Relaxed structures from a DFT study of the step EtSH → SEt* + H* (EtSH dissociates at a bond to H) on bare Ru(0001)

They can include metastable forms, forms that only their symmetry keeps from distorting, and reference structures, such as a clean host or a free molecule. Many lattices were held, and may come from another functional. Learned potentials proposed many of the starting structures, and made any amorphous part.

A slab (2 C, 6 H, 64 Ru and 1 S atoms), relaxed in r2SCAN+rVV10 with the first 32 atoms held:
73
Lattice="10.788 0 0 -5.394 9.3427 0 0 0 21" pbc="T T F"
Ru 0 1.557 4.75
Ru 2.697 1.557 4.75
Ru 5.394 1.557 4.75
Ru 8.091 1.557 4.75
Ru -1.348 3.893 4.75
Ru 1.349 3.893 4.75
Ru 4.046 3.893 4.75
Ru 6.743 3.893 4.75
Ru -2.697 6.229 4.75
Ru 0 6.229 4.75
Ru 2.697 6.229 4.75
Ru 5.394 6.229 4.75
Ru -4.045 8.564 4.75
Ru -1.348 8.564 4.75
Ru 1.349 8.564 4.75
Ru 4.046 8.564 4.75
Ru 1.349 0.779 6.876
Ru 4.045 0.779 6.876
Ru 6.743 0.779 6.876
Ru 9.44 0.779 6.876
Ru 0 3.114 6.876
Ru 2.697 3.114 6.876
Ru 5.394 3.114 6.876
Ru 8.091 3.114 6.876
Ru -1.348 5.45 6.876
Ru 1.349 5.45 6.876
Ru 4.046 5.45 6.876
Ru 6.743 5.45 6.876
Ru -2.697 7.786 6.876
Ru 0 7.786 6.876
Ru 2.697 7.786 6.876
Ru 5.394 7.786 6.876
Ru 0.009 1.546 9
Ru 8.099 1.55 8.999
Ru 2.707 1.551 9.003
Ru 5.402 1.553 8.997
Ru -1.348 3.891 9.008
Ru 1.357 3.889 9
Ru 4.052 3.888 8.996
Ru 6.752 3.888 9.001
Ru -2.689 6.217 9.007
Ru 0.01 6.226 8.969
Ru 2.707 6.223 9.002
Ru 5.402 6.224 8.998
Ru -4.042 8.563 9.001
Ru -1.337 8.56 9.002
Ru 1.354 8.565 9.004
Ru 4.061 8.562 9.007
Ru 1.36 0.781 11.046
Ru 4.046 0.785 11.048
Ru 6.747 0.788 11.047
Ru 9.443 0.784 11.047
Ru 0.014 3.059 11.043
Ru 2.705 3.108 11.046
Ru 5.388 3.108 11.049
Ru 4.056 5.441 11.044
Ru -2.73 7.817 11.041
Ru 2.743 7.807 11.042
Ru 5.406 7.773 11.048
Ru 8.086 3.082 11.069
Ru -1.376 5.425 11.14
Ru 1.412 5.414 11.092
Ru 6.721 5.455 11.068
Ru 0.007 7.856 11.098
H -2.688 4.669 12.16
S 0.057 6.248 12.73
H -0.805 3.963 14.379
H 0.962 4.052 14.468
C -0.026 5.97 14.542
C 0.033 4.489 14.843
H -0.961 6.437 14.859
H 0.819 6.526 14.956
H -0.014 4.331 15.924

A slab (2 C, 6 H, 64 Ru and 1 S atoms), relaxed in rev-vdW-DF2 with the first 32 atoms held:
73
Lattice="10.788 0 0 -5.394 9.3427 0 0 0 21" pbc="T T F"
Ru 0 1.557 4.75
Ru 2.697 1.557 4.75
Ru 5.394 1.557 4.75
Ru 8.091 1.557 4.75
Ru -1.348 3.893 4.75
Ru 1.349 3.893 4.75
Ru 4.046 3.893 4.75
Ru 6.743 3.893 4.75
Ru -2.697 6.229 4.75
Ru 0 6.229 4.75
Ru 2.697 6.229 4.75
Ru 5.394 6.229 4.75
Ru -4.045 8.564 4.75
Ru -1.348 8.564 4.75
Ru 1.349 8.564 4.75
Ru 4.046 8.564 4.75
Ru 1.349 0.779 6.876
Ru 4.045 0.779 6.876
Ru 6.743 0.779 6.876
Ru 9.44 0.779 6.876
Ru 0 3.114 6.876
Ru 2.697 3.114 6.876
Ru 5.394 3.114 6.876
Ru 8.091 3.114 6.876
Ru -1.348 5.45 6.876
Ru 1.349 5.45 6.876
Ru 4.046 5.45 6.876
Ru 6.743 5.45 6.876
Ru -2.697 7.786 6.876
Ru 0 7.786 6.876
Ru 2.697 7.786 6.876
Ru 5.394 7.786 6.876
Ru 0.007 1.55 9.005
Ru 2.705 1.552 9.009
Ru 5.401 1.555 9.002
Ru 8.096 1.551 9.004
Ru -1.349 3.892 9.013
Ru 1.355 3.889 9.006
Ru 4.051 3.888 9.002
Ru 6.749 3.889 9.005
Ru -2.691 6.22 9.012
Ru 0.009 6.225 8.978
Ru 2.706 6.225 9.008
Ru 5.4 6.226 9.002
Ru -4.043 8.563 9.006
Ru -1.34 8.561 9.008
Ru 1.353 8.565 9.009
Ru 4.056 8.562 9.012
Ru 1.358 0.782 11.063
Ru 4.046 0.786 11.063
Ru 6.746 0.789 11.063
Ru 9.442 0.784 11.062
Ru 0.012 3.061 11.06
Ru 2.705 3.107 11.062
Ru 5.387 3.11 11.066
Ru 8.085 3.083 11.082
Ru -1.373 5.429 11.148
Ru 1.41 5.414 11.103
Ru 4.056 5.441 11.06
Ru 6.72 5.455 11.082
Ru -2.73 7.816 11.058
Ru 2.74 7.806 11.059
Ru 5.404 7.775 11.064
Ru 0.004 7.854 11.11
H -2.696 4.668 12.189
S 0.061 6.243 12.762
H -0.83 3.946 14.429
H 0.953 4.016 14.516
C -0.022 5.955 14.592
C 0.022 4.47 14.892
H -0.96 6.438 14.91
H 0.836 6.508 15.005
H -0.026 4.313 15.983

A slab (2 C, 6 H, 64 Ru and 1 S atoms), relaxed in PBEsol with the first 32 atoms held:
73
Lattice="10.788 0 0 -5.394 9.3427 0 0 0 21" pbc="T T F"
Ru 0 1.557 4.75
Ru 2.697 1.557 4.75
Ru 5.394 1.557 4.75
Ru 8.091 1.557 4.75
Ru -1.348 3.893 4.75
Ru 1.349 3.893 4.75
Ru 4.046 3.893 4.75
Ru 6.743 3.893 4.75
Ru -2.697 6.229 4.75
Ru 0 6.229 4.75
Ru 2.697 6.229 4.75
Ru 5.394 6.229 4.75
Ru -4.045 8.564 4.75
Ru -1.348 8.564 4.75
Ru 1.349 8.564 4.75
Ru 4.046 8.564 4.75
Ru 1.349 0.779 6.876
Ru 4.045 0.779 6.876
Ru 6.743 0.779 6.876
Ru 9.44 0.779 6.876
Ru 0 3.114 6.876
Ru 2.697 3.114 6.876
Ru 5.394 3.114 6.876
Ru 8.091 3.114 6.876
Ru -1.348 5.45 6.876
Ru 1.349 5.45 6.876
Ru 4.046 5.45 6.876
Ru 6.743 5.45 6.876
Ru -2.697 7.786 6.876
Ru 0 7.786 6.876
Ru 2.697 7.786 6.876
Ru 5.394 7.786 6.876
Ru 0.008 1.548 8.981
Ru 2.705 1.551 8.984
Ru 5.401 1.553 8.978
Ru 8.096 1.55 8.979
Ru -1.348 3.889 8.988
Ru 1.356 3.888 8.982
Ru 4.052 3.888 8.977
Ru 6.75 3.888 8.981
Ru -2.691 6.219 8.989
Ru 0.009 6.226 8.955
Ru 2.707 6.224 8.984
Ru 5.4 6.226 8.977
Ru -4.043 8.563 8.981
Ru -1.339 8.561 8.984
Ru 1.354 8.565 8.985
Ru 4.059 8.562 8.987
Ru 1.358 0.781 11.011
Ru 4.046 0.786 11.012
Ru 6.744 0.788 11.012
Ru 9.442 0.785 11.01
Ru 0.014 3.059 11.01
Ru 2.706 3.108 11.01
Ru 5.386 3.109 11.014
Ru 8.084 3.085 11.031
Ru 4.055 5.441 11.009
Ru 6.721 5.452 11.032
Ru -2.732 7.817 11.008
Ru 2.741 7.806 11.008
Ru 5.404 7.774 11.012
Ru -1.377 5.426 11.098
Ru 1.409 5.415 11.053
Ru 0.004 7.851 11.061
H 8.088 4.667 12.114
S 0.056 6.242 12.679
H -0.826 3.992 14.367
H 0.958 4.055 14.443
C -0.007 5.994 14.494
C 0.031 4.52 14.821
H -0.938 6.491 14.816
H 0.859 6.552 14.889
H -0.012 4.377 15.915
